Relaxed structures from a DFT study of F at the coincidence interface of Rh(111) with Ti-terminated TiN(111)

They can include metastable forms and reference structures, such as a clean host or a free molecule. Learned potentials proposed many of the starting structures, and made any amorphous part.

A periodic cell (FN39Rh96Ti52), relaxed in r2SCAN with the first 42 atoms held:
188
Lattice="10.7495 0 0 -5.3747 9.3093 0 5.3747 -3.1031 22.6404" pbc="T T T"
N -0.007 6.211 18.443
N 8.236 -2.382 18.465
N 11.131 -1.672 18.489
N 14.062 -0.972 18.465
N 6.213 -0.243 18.474
N 9.096 0.505 18.489
N 11.999 1.18 18.489
N 4.157 1.887 18.52
N 7.029 2.67 18.52
N 9.928 3.368 18.465
N 2.043 4.051 18.474
N 4.915 4.766 18.52
N 7.847 5.515 18.474
Ti 10.742 0.004 19.644
Ti 12.8 -2.107 19.669
Ti 4.987 -1.451 19.657
Ti 7.885 -0.723 19.669
Ti 2.906 0.68 19.663
Ti 5.868 1.402 19.665
Ti 8.7 2.19 19.663
Ti 11.541 2.843 19.669
Ti 3.639 3.527 19.665
Ti 6.594 4.395 19.665
Ti 9.505 5.058 19.657
Ti 1.61 5.716 19.657
Ti 4.495 6.453 19.663
Rh 3.951 -0.752 21.787
Rh 6.628 -0.761 21.791
Rh 9.431 -0.79 21.755
Rh 12.085 -0.733 21.755
Rh 8.003 1.464 21.804
Rh 10.709 1.537 21.755
Rh 2.626 1.647 21.804
Rh 9.418 3.81 21.787
Rh 1.387 3.95 21.791
Rh 8.087 6.134 21.791
Rh -0.007 6.211 21.763
Rh 5.473 6.212 21.804
Rh 2.733 6.264 21.787
Rh 5.28 1.582 21.918
Rh 6.732 3.795 21.918
Rh 4.089 3.946 21.918
Rh 8.045 1.55 1.399
Rh -0.048 1.555 1.406
Rh 2.644 1.573 1.398
Rh 5.371 1.568 1.398
Rh -1.41 3.893 1.432
Rh 1.281 3.873 1.423
Rh 4 3.88 1.398
Rh 6.686 3.913 1.4
Rh 2.692 6.19 1.441
Rh 5.367 6.237 1.405
Rh -2.712 6.269 1.431
Rh 1.362 8.525 1.431
Rh 4.031 8.534 1.416
Rh -4.053 8.575 1.415
Rh -1.353 8.587 1.438
Rh -0.023 6.222 1.472
Rh 1.302 0.813 3.593
Rh 3.998 0.817 3.595
Rh 6.69 0.8 3.59
Rh 9.374 0.797 3.597
Rh -0.045 3.121 3.587
Rh 2.646 3.127 3.591
Rh 5.34 3.13 3.595
Rh 8.019 3.125 3.602
Rh 1.312 5.437 3.61
Rh 4.01 5.443 3.606
Rh -1.389 5.454 3.612
Rh 6.684 5.459 3.604
Rh -2.722 7.801 3.608
Rh -0.026 7.787 3.608
Rh 2.671 7.768 3.608
Rh 5.35 7.783 3.607
Rh 2.635 0.038 5.779
Rh 5.346 0.041 5.761
Rh 8.042 0.036 5.768
Rh 10.706 0.032 5.799
Rh 1.29 2.35 5.787
Rh 3.986 2.358 5.779
Rh 6.682 2.371 5.772
Rh 9.364 2.363 5.788
Rh -0.054 4.674 5.778
Rh 2.641 4.666 5.783
Rh 5.324 4.686 5.796
Rh 8.004 4.698 5.79
Rh -1.398 7.023 5.766
Rh 1.31 7.003 5.764
Rh 3.989 7.006 5.796
Rh 6.661 7.023 5.795
Rh 6.711 -0.751 7.907
Rh 3.987 -0.7 7.919
Rh 5.33 1.619 7.928
Rh -0.069 6.222 7.891
Rh 9.365 -0.757 8.001
Rh 12.041 -0.721 8.003
Rh 2.636 1.601 7.973
Rh 8.013 1.618 7.95
Rh 10.679 1.593 7.999
Rh 1.271 3.888 7.972
Rh 3.972 3.898 7.982
Rh 6.648 3.941 7.99
Rh 9.315 3.937 7.976
Rh 2.626 6.194 7.965
Rh 5.305 6.23 8
Rh 7.975 6.274 7.967
Rh 6.726 0.875 9.987
Rh -0.058 7.748 9.958
Rh 4.017 0.836 10.191
Rh 1.195 5.44 10.161
Rh -1.437 5.567 10.166
Rh 2.681 7.705 10.213
Rh 1.249 0.848 10.307
Rh 9.329 0.783 10.321
Rh -0.16 3.146 10.264
Rh 2.568 3.108 10.27
Rh 5.315 3.161 10.3
Rh 7.973 3.218 10.3
Rh 3.908 5.406 10.261
Rh 6.623 5.542 10.274
Rh 5.345 7.827 10.302
Rh -2.697 7.9 10.252
F 6.209 -0.221 11.812
Ti 4.805 -1.508 12.358
Ti 8.004 -0.73 12.436
Ti 10.785 0.003 12.425
Ti 2.883 0.718 12.391
Ti 5.703 1.577 12.373
Ti 8.708 2.11 12.408
Ti 0.872 2.856 12.4
Ti 3.744 3.598 12.408
Ti 6.626 4.264 12.416
Ti 9.537 4.908 12.405
Ti 1.744 5.775 12.409
Ti 4.599 6.448 12.392
Ti 7.417 7.111 12.398
N 9.551 -1.2 13.61
N 12.411 -0.508 13.579
N 4.527 0.229 13.589
N 7.447 0.977 13.595
N 10.373 1.674 13.58
N 2.506 2.381 13.595
N 5.378 3.12 13.635
N 8.276 3.796 13.603
N 0.462 4.537 13.554
N 3.339 5.255 13.606
N 6.199 5.941 13.615
N -1.674 6.621 13.568
N 1.236 7.404 13.567
Ti 11.154 -1.683 14.799
Ti 3.291 -0.975 14.788
Ti 6.202 -0.239 14.772
Ti 9.122 0.492 14.811
Ti 12.01 1.186 14.796
Ti 4.134 1.906 14.799
Ti 7.042 2.633 14.807
Ti 9.942 3.333 14.786
Ti 2.08 4.051 14.782
Ti 4.962 4.759 14.795
Ti 7.863 5.479 14.784
Ti 0.007 6.186 14.766
Ti 2.913 6.916 14.803
N 12.817 -2.161 16.037
N 4.961 -1.437 16.013
N 7.854 -0.708 16.028
N 10.758 -0.001 16.04
N 2.903 0.703 16.034
N 5.791 1.432 16.042
N 8.69 2.155 16.039
N 11.59 2.861 16.032
N 9.514 5.008 16.024
N 1.654 5.73 16.02
N 4.544 6.443 16.049
N 3.722 3.574 16.052
N 6.611 4.293 16.055
Ti 6.606 -1.899 17.276
Ti 9.495 -1.182 17.274
Ti 12.401 -0.488 17.27
Ti 4.554 0.233 17.285
Ti 7.449 0.964 17.286
Ti 10.343 1.68 17.27
Ti 2.482 2.373 17.289
Ti 5.371 3.102 17.319
Ti 8.268 3.832 17.29
Ti 0.419 4.541 17.279
Ti 3.294 5.249 17.29
Ti 6.186 5.973 17.288
Ti 9.094 6.678 17.278

A periodic cell (FN39Rh96Ti52), relaxed in r2SCAN with the first 42 atoms held:
188
Lattice="10.7495 0 0 -5.3747 9.3093 0 5.3747 -3.1031 22.6404" pbc="T T T"
N -0.007 6.211 18.443
N 8.236 -2.382 18.465
N 11.131 -1.672 18.489
N 14.062 -0.972 18.465
N 6.213 -0.243 18.474
N 9.096 0.505 18.489
N 11.999 1.18 18.489
N 4.157 1.887 18.52
N 7.029 2.67 18.52
N 9.928 3.368 18.465
N 2.043 4.051 18.474
N 4.915 4.766 18.52
N 7.847 5.515 18.474
Ti 10.742 0.004 19.644
Ti 12.8 -2.107 19.669
Ti 4.987 -1.451 19.657
Ti 7.885 -0.723 19.669
Ti 2.906 0.68 19.663
Ti 5.868 1.402 19.665
Ti 8.7 2.19 19.663
Ti 11.541 2.843 19.669
Ti 3.639 3.527 19.665
Ti 6.594 4.395 19.665
Ti 9.505 5.058 19.657
Ti 1.61 5.716 19.657
Ti 4.495 6.453 19.663
Rh 3.951 -0.752 21.787
Rh 6.628 -0.761 21.791
Rh 9.431 -0.79 21.755
Rh 12.085 -0.733 21.755
Rh 8.003 1.464 21.804
Rh 10.709 1.537 21.755
Rh 2.626 1.647 21.804
Rh 9.418 3.81 21.787
Rh 1.387 3.95 21.791
Rh 8.087 6.134 21.791
Rh -0.007 6.211 21.763
Rh 5.473 6.212 21.804
Rh 2.733 6.264 21.787
Rh 5.28 1.582 21.918
Rh 6.732 3.795 21.918
Rh 4.089 3.946 21.918
Rh -0.056 1.542 1.408
Rh 8.037 1.534 1.39
Rh 2.635 1.558 1.403
Rh 5.361 1.553 1.395
Rh -1.415 3.877 1.428
Rh 1.274 3.857 1.432
Rh 3.99 3.863 1.4
Rh 6.676 3.898 1.393
Rh 2.682 6.171 1.442
Rh 5.356 6.221 1.405
Rh -2.719 6.253 1.429
Rh 1.352 8.51 1.429
Rh 4.02 8.517 1.411
Rh -4.064 8.562 1.416
Rh -1.36 8.573 1.437
Rh -0.029 6.207 1.475
Rh 1.287 0.788 3.598
Rh 3.989 0.793 3.594
Rh 6.679 0.774 3.588
Rh 9.346 0.772 3.584
Rh -0.068 3.096 3.602
Rh 2.636 3.103 3.604
Rh 5.329 3.103 3.592
Rh 8.001 3.088 3.581
Rh -1.401 5.426 3.608
Rh 1.299 5.416 3.62
Rh 3.994 5.418 3.607
Rh 6.67 5.427 3.595
Rh 2.653 7.745 3.609
Rh -2.734 7.775 3.598
Rh -0.036 7.764 3.612
Rh 5.329 7.76 3.6
Rh 2.623 0.009 5.761
Rh 5.334 0.009 5.764
Rh 8.012 0.002 5.789
Rh 10.672 0.004 5.777
Rh 1.274 2.32 5.792
Rh 3.974 2.325 5.784
Rh 6.665 2.329 5.783
Rh 9.338 2.326 5.788
Rh -0.07 4.641 5.782
Rh 2.622 4.636 5.796
Rh 5.303 4.65 5.791
Rh 7.987 4.65 5.769
Rh -1.409 6.986 5.758
Rh 1.288 6.972 5.783
Rh 3.962 6.974 5.795
Rh 6.636 6.986 5.759
Rh 11.99 -0.753 7.913
Rh 4.004 -0.736 7.902
Rh -0.089 6.195 7.929
Rh 7.946 6.209 7.892
Rh 6.68 -0.781 7.952
Rh 9.326 -0.797 7.999
Rh 2.62 1.559 7.974
Rh 5.337 1.571 7.954
Rh 7.983 1.56 8.004
Rh 10.652 1.553 7.99
Rh 1.252 3.848 7.981
Rh 3.954 3.859 7.99
Rh 6.624 3.886 7.975
Rh 9.291 3.885 7.965
Rh 2.6 6.157 7.98
Rh 5.268 6.187 7.99
Rh -2.821 7.76 9.899
Rh 4.006 0.83 10.112
Rh -1.498 5.518 10.146
Rh -0.027 7.736 10.091
Rh 1.153 5.37 10.175
Rh 6.684 0.728 10.268
Rh 9.316 0.734 10.306
Rh 1.235 0.786 10.284
Rh 2.552 3.047 10.299
Rh 5.299 3.106 10.301
Rh 10.555 3.091 10.262
Rh 7.941 3.155 10.27
Rh 3.869 5.363 10.269
Rh 6.576 5.477 10.258
Rh 2.627 7.671 10.255
Rh 5.307 7.776 10.303
F 3.244 -0.974 11.814
Ti 5.062 -1.446 12.44
Ti 7.888 -0.661 12.412
Ti 10.795 0.001 12.418
Ti 2.869 0.883 12.391
Ti 5.767 1.46 12.402
Ti 8.715 2.122 12.394
Ti 0.864 2.884 12.403
Ti 3.771 3.613 12.415
Ti 6.636 4.234 12.413
Ti 9.554 4.949 12.404
Ti 1.761 5.772 12.403
Ti 4.582 6.465 12.39
Ti 7.351 6.967 12.356
N 9.52 -1.176 13.58
N 12.401 -0.486 13.598
N 4.554 0.247 13.585
N 7.449 0.987 13.593
N 10.372 1.682 13.573
N 2.503 2.426 13.625
N 5.387 3.109 13.629
N 8.295 3.802 13.588
N 0.471 4.555 13.568
N 3.342 5.263 13.613
N 6.188 5.937 13.613
N -1.63 6.65 13.568
N 1.289 7.418 13.58
Ti 11.152 -1.67 14.809
Ti 3.302 -0.956 14.777
Ti 6.224 -0.217 14.793
Ti 9.114 0.501 14.796
Ti 11.996 1.207 14.812
Ti 4.155 1.921 14.805
Ti 7.045 2.636 14.795
Ti 9.941 3.345 14.785
Ti 2.092 4.057 14.788
Ti 4.976 4.782 14.795
Ti 7.869 5.475 14.781
Ti 0.029 6.199 14.779
Ti 2.899 6.942 14.783
N 12.816 -2.153 16.024
N 4.966 -1.429 16.017
N 7.862 -0.698 16.035
N 10.755 0.006 16.032
N 2.903 0.712 16.035
N 5.796 1.44 16.048
N 8.694 2.163 16.04
N 11.589 2.873 16.036
N 9.517 5.018 16.02
N 1.663 5.74 16.031
N 4.549 6.448 16.046
N 3.728 3.582 16.057
N 6.618 4.3 16.053
Ti 6.608 -1.896 17.282
Ti 9.499 -1.18 17.269
Ti 12.403 -0.486 17.268
Ti 4.554 0.234 17.288
Ti 7.45 0.971 17.288
Ti 10.345 1.68 17.271
Ti 2.482 2.373 17.29
Ti 5.372 3.107 17.318
Ti 8.27 3.837 17.29
Ti 0.42 4.541 17.279
Ti 3.297 5.255 17.29
Ti 6.191 5.976 17.288
Ti 9.091 6.681 17.276

A periodic cell (FN39Rh95Ti52), relaxed in r2SCAN with the first 42 atoms held:
187
Lattice="10.7495 0 0 -5.3747 9.3093 0 5.3747 -3.1031 22.6404" pbc="T T T"
N -0.007 6.211 18.443
N 8.236 -2.382 18.465
N 11.131 -1.672 18.489
N 14.062 -0.972 18.465
N 6.213 -0.243 18.474
N 9.096 0.505 18.489
N 11.999 1.18 18.489
N 4.157 1.887 18.52
N 7.029 2.67 18.52
N 9.928 3.368 18.465
N 2.043 4.051 18.474
N 4.915 4.766 18.52
N 7.847 5.515 18.474
Ti 10.742 0.004 19.644
Ti 12.8 -2.107 19.669
Ti 4.987 -1.451 19.657
Ti 7.885 -0.723 19.669
Ti 2.906 0.68 19.663
Ti 5.868 1.402 19.665
Ti 8.7 2.19 19.663
Ti 11.541 2.843 19.669
Ti 3.639 3.527 19.665
Ti 6.594 4.395 19.665
Ti 9.505 5.058 19.657
Ti 1.61 5.716 19.657
Ti 4.495 6.453 19.663
Rh 3.951 -0.752 21.787
Rh 6.628 -0.761 21.791
Rh 9.431 -0.79 21.755
Rh 12.085 -0.733 21.755
Rh 8.003 1.464 21.804
Rh 10.709 1.537 21.755
Rh 2.626 1.647 21.804
Rh 9.418 3.81 21.787
Rh 1.387 3.95 21.791
Rh 8.087 6.134 21.791
Rh -0.007 6.211 21.763
Rh 5.473 6.212 21.804
Rh 2.733 6.264 21.787
Rh 5.28 1.582 21.918
Rh 6.732 3.795 21.918
Rh 4.089 3.946 21.918
Rh -0.027 1.527 1.424
Rh 2.664 1.546 1.411
Rh 5.388 1.541 1.407
Rh 8.064 1.521 1.408
Rh 1.3 3.845 1.44
Rh -1.387 3.86 1.45
Rh 4.016 3.852 1.407
Rh 6.706 3.884 1.408
Rh -2.69 6.24 1.44
Rh 2.707 6.162 1.444
Rh 5.383 6.209 1.409
Rh -4.033 8.549 1.423
Rh 1.378 8.501 1.439
Rh 4.048 8.506 1.42
Rh -1.333 8.563 1.446
Rh -0.004 6.196 1.483
Rh 9.396 0.747 3.608
Rh 1.339 0.761 3.614
Rh 4.033 0.77 3.62
Rh 6.716 0.753 3.613
Rh -0.017 3.073 3.624
Rh 2.683 3.08 3.614
Rh 5.368 3.082 3.609
Rh 8.039 3.075 3.616
Rh -1.357 5.416 3.631
Rh 1.344 5.399 3.625
Rh 4.038 5.4 3.615
Rh 6.712 5.413 3.608
Rh 0.006 7.747 3.627
Rh 2.698 7.726 3.619
Rh 5.378 7.737 3.612
Rh -2.688 7.756 3.616
Rh 2.69 -0.028 5.808
Rh 5.384 -0.019 5.812
Rh 8.069 -0.026 5.806
Rh 10.744 -0.031 5.809
Rh 1.341 2.278 5.803
Rh 4.029 2.285 5.818
Rh 6.708 2.3 5.813
Rh 9.396 2.296 5.799
Rh -0.011 4.614 5.787
Rh 2.683 4.607 5.803
Rh 5.36 4.624 5.806
Rh 8.041 4.631 5.79
Rh 4.027 6.95 5.808
Rh -1.348 6.965 5.79
Rh 1.352 6.952 5.795
Rh 6.704 6.963 5.799
Rh 0 6.152 7.926
Rh 4.075 -0.801 7.997
Rh 6.738 -0.8 7.99
Rh 9.41 -0.826 8.01
Rh 12.108 -0.788 8.008
Rh 2.711 1.495 8.039
Rh 8.052 1.541 7.993
Rh 10.731 1.514 8.003
Rh 1.329 3.795 7.965
Rh 4.024 3.8 8.01
Rh 6.689 3.855 7.986
Rh 9.363 3.858 7.969
Rh 2.686 6.124 7.984
Rh 5.356 6.158 8.005
Rh 8.038 6.197 7.951
Rh 5.373 1.508 8.051
Rh -1.363 5.462 10.115
Rh 6.85 0.712 10.235
Rh -0.107 3.053 10.238
Rh 1.293 5.294 10.156
Rh 0.139 7.603 10.151
Rh -2.666 7.764 10.172
Rh 1.301 0.75 10.274
Rh 9.408 0.7 10.318
Rh 2.653 2.993 10.258
Rh 5.378 3.097 10.279
Rh 8.021 3.132 10.26
Rh 3.985 5.325 10.272
Rh 6.714 5.47 10.272
Rh 2.757 7.628 10.267
Rh 5.415 7.744 10.307
F 4.403 0.449 11.206
Ti 2.822 0.764 12.349
Ti 4.865 -1.351 12.379
Ti 7.821 -0.662 12.397
Ti 10.73 0.014 12.416
Ti 5.755 1.47 12.39
Ti 8.68 2.13 12.393
Ti 0.864 2.884 12.384
Ti 3.747 3.62 12.4
Ti 6.605 4.267 12.406
Ti 9.514 4.954 12.389
Ti 1.706 5.815 12.397
Ti 4.561 6.485 12.391
Ti 7.406 7.154 12.389
N 0.438 4.566 13.536
N -1.667 6.674 13.524
N 1.194 7.448 13.546
N 9.482 -1.162 13.569
N 12.393 -0.463 13.552
N 4.524 0.272 13.633
N 7.417 0.996 13.589
N 10.352 1.695 13.565
N 2.492 2.4 13.588
N 5.365 3.116 13.61
N 8.265 3.819 13.578
N 3.308 5.283 13.585
N 6.181 5.963 13.585
Ti -0.015 6.228 14.74
Ti 11.145 -1.662 14.785
Ti 3.286 -0.949 14.774
Ti 6.196 -0.215 14.789
Ti 9.09 0.505 14.79
Ti 11.992 1.201 14.784
Ti 4.13 1.926 14.788
Ti 7.022 2.649 14.784
Ti 9.926 3.356 14.771
Ti 2.063 4.076 14.765
Ti 4.942 4.789 14.784
Ti 7.842 5.498 14.767
Ti 2.886 6.951 14.779
N 12.802 -2.144 16.021
N 4.949 -1.423 16.014
N 7.843 -0.694 16.027
N 10.743 0.013 16.027
N 2.889 0.719 16.031
N 5.783 1.45 16.045
N 8.681 2.17 16.032
N 11.579 2.874 16.023
N 3.713 3.59 16.043
N 6.604 4.31 16.042
N 9.504 5.025 16.011
N 1.643 5.743 16.011
N 4.53 6.458 16.031
Ti 6.601 -1.897 17.274
Ti 9.489 -1.178 17.264
Ti 12.393 -0.482 17.267
Ti 4.546 0.239 17.286
Ti 7.446 0.974 17.286
Ti 10.339 1.687 17.268
Ti 2.475 2.381 17.284
Ti 5.369 3.111 17.316
Ti 8.265 3.838 17.285
Ti 0.414 4.545 17.273
Ti 3.29 5.253 17.286
Ti 6.182 5.981 17.28
Ti 9.085 6.682 17.271

A periodic cell (FN39Rh95Ti52), relaxed in r2SCAN with the first 42 atoms held:
187
Lattice="10.7495 0 0 -5.3747 9.3093 0 5.3747 -3.1031 22.6404" pbc="T T T"
N -0.007 6.211 18.443
N 8.236 -2.382 18.465
N 11.131 -1.672 18.489
N 14.062 -0.972 18.465
N 6.213 -0.243 18.474
N 9.096 0.505 18.489
N 11.999 1.18 18.489
N 4.157 1.887 18.52
N 7.029 2.67 18.52
N 9.928 3.368 18.465
N 2.043 4.051 18.474
N 4.915 4.766 18.52
N 7.847 5.515 18.474
Ti 10.742 0.004 19.644
Ti 12.8 -2.107 19.669
Ti 4.987 -1.451 19.657
Ti 7.885 -0.723 19.669
Ti 2.906 0.68 19.663
Ti 5.868 1.402 19.665
Ti 8.7 2.19 19.663
Ti 11.541 2.843 19.669
Ti 3.639 3.527 19.665
Ti 6.594 4.395 19.665
Ti 9.505 5.058 19.657
Ti 1.61 5.716 19.657
Ti 4.495 6.453 19.663
Rh 3.951 -0.752 21.787
Rh 6.628 -0.761 21.791
Rh 9.431 -0.79 21.755
Rh 12.085 -0.733 21.755
Rh 8.003 1.464 21.804
Rh 10.709 1.537 21.755
Rh 2.626 1.647 21.804
Rh 9.418 3.81 21.787
Rh 1.387 3.95 21.791
Rh 8.087 6.134 21.791
Rh -0.007 6.211 21.763
Rh 5.473 6.212 21.804
Rh 2.733 6.264 21.787
Rh 5.28 1.582 21.918
Rh 6.732 3.795 21.918
Rh 4.089 3.946 21.918
Rh 8.06 1.541 1.408
Rh -0.029 1.555 1.432
Rh 2.663 1.565 1.41
Rh 5.387 1.56 1.407
Rh -1.392 3.883 1.445
Rh 1.299 3.867 1.439
Rh 4.014 3.872 1.407
Rh 6.703 3.905 1.407
Rh 2.705 6.181 1.446
Rh 5.384 6.229 1.409
Rh -2.694 6.261 1.439
Rh 1.375 8.519 1.44
Rh 4.043 8.523 1.432
Rh -4.031 8.568 1.433
Rh -1.335 8.58 1.445
Rh -0.007 6.215 1.482
Rh 1.337 0.794 3.612
Rh 4.031 0.804 3.615
Rh 6.715 0.787 3.613
Rh 9.395 0.779 3.611
Rh -0.023 3.103 3.62
Rh 2.68 3.114 3.615
Rh 5.368 3.116 3.607
Rh 8.04 3.108 3.615
Rh -1.356 5.436 3.623
Rh 1.339 5.433 3.629
Rh 4.037 5.43 3.615
Rh 6.713 5.444 3.615
Rh -2.678 7.781 3.643
Rh 0.01 7.776 3.622
Rh 2.701 7.758 3.619
Rh 5.382 7.769 3.611
Rh 2.674 0.023 5.806
Rh 5.388 0.011 5.808
Rh 8.068 0.017 5.803
Rh 10.738 0.018 5.809
Rh 1.331 2.334 5.81
Rh 4.029 2.337 5.805
Rh 9.398 2.344 5.804
Rh 6.712 2.35 5.804
Rh -0.006 4.651 5.796
Rh 2.666 4.659 5.81
Rh 5.358 4.666 5.804
Rh 8.051 4.68 5.808
Rh -1.356 7.006 5.758
Rh 1.359 6.997 5.797
Rh 4.021 6.994 5.805
Rh 6.695 7.011 5.805
F -0.491 6.491 7.825
Rh 9.403 -0.775 8.007
Rh 4.034 -0.658 7.993
Rh 6.77 -0.709 7.983
Rh 12.079 -0.731 8.009
Rh 2.706 1.556 8.011
Rh 5.395 1.596 8.007
Rh 8.051 1.597 8.011
Rh 10.721 1.578 8.01
Rh 1.329 3.862 7.974
Rh 4.011 3.875 8.004
Rh 6.674 3.906 8.006
Rh 9.344 3.88 7.978
Rh 2.683 6.187 7.964
Rh 5.357 6.209 8.011
Rh 7.939 6.232 7.998
Rh 1.225 5.457 10.049
Rh -1.34 5.552 10.135
Rh 0.05 7.739 10.128
Rh -0.097 3.152 10.242
Rh 2.707 7.696 10.23
Rh 1.3 0.825 10.308
Rh 4.091 0.804 10.285
Rh 6.778 0.794 10.287
Rh 9.398 0.769 10.304
Rh 2.615 3.091 10.286
Rh 5.361 3.13 10.304
Rh 8.02 3.208 10.279
Rh 3.958 5.395 10.268
Rh 6.667 5.521 10.301
Rh 5.388 7.806 10.302
Rh -2.647 7.862 10.251
Ti 1.733 5.761 12.34
Ti 4.882 -1.383 12.373
Ti 7.829 -0.677 12.392
Ti 10.739 -0.002 12.412
Ti 2.848 0.728 12.394
Ti 5.746 1.459 12.41
Ti 8.675 2.108 12.387
Ti 0.854 2.852 12.399
Ti 3.748 3.595 12.402
Ti 6.603 4.258 12.412
Ti 9.489 4.916 12.365
Ti 4.574 6.468 12.389
Ti 7.411 7.128 12.398
N 0.436 4.546 13.515
N -1.667 6.651 13.526
N 1.21 7.412 13.515
N 9.483 -1.177 13.565
N 12.387 -0.5 13.57
N 4.521 0.247 13.585
N 7.42 0.974 13.595
N 10.347 1.675 13.569
N 2.495 2.387 13.593
N 5.365 3.103 13.623
N 8.26 3.799 13.589
N 3.314 5.262 13.576
N 6.182 5.948 13.598
Ti -0.006 6.203 14.718
Ti 11.143 -1.676 14.791
Ti 3.291 -0.965 14.773
Ti 6.187 -0.235 14.769
Ti 9.087 0.491 14.79
Ti 11.99 1.186 14.793
Ti 4.131 1.904 14.789
Ti 7.022 2.634 14.79
Ti 9.925 3.341 14.77
Ti 2.066 4.063 14.766
Ti 4.943 4.773 14.787
Ti 7.846 5.482 14.774
Ti 2.879 6.933 14.763
N 12.802 -2.155 16.023
N 4.952 -1.436 16.008
N 7.842 -0.707 16.021
N 10.74 0.002 16.029
N 2.891 0.707 16.034
N 5.783 1.435 16.045
N 8.682 2.159 16.034
N 11.579 2.867 16.022
N 3.712 3.58 16.044
N 6.604 4.3 16.045
N 9.507 5.016 16.008
N 1.642 5.734 16.005
N 4.526 6.448 16.032
Ti 6.601 -1.901 17.269
Ti 9.49 -1.184 17.266
Ti 12.396 -0.488 17.267
Ti 4.547 0.235 17.286
Ti 7.444 0.967 17.284
Ti 10.339 1.681 17.267
Ti 2.475 2.378 17.283
Ti 5.367 3.107 17.316
Ti 8.265 3.833 17.285
Ti 0.414 4.543 17.269
Ti 3.29 5.253 17.285
Ti 6.182 5.974 17.284
Ti 9.088 6.678 17.269
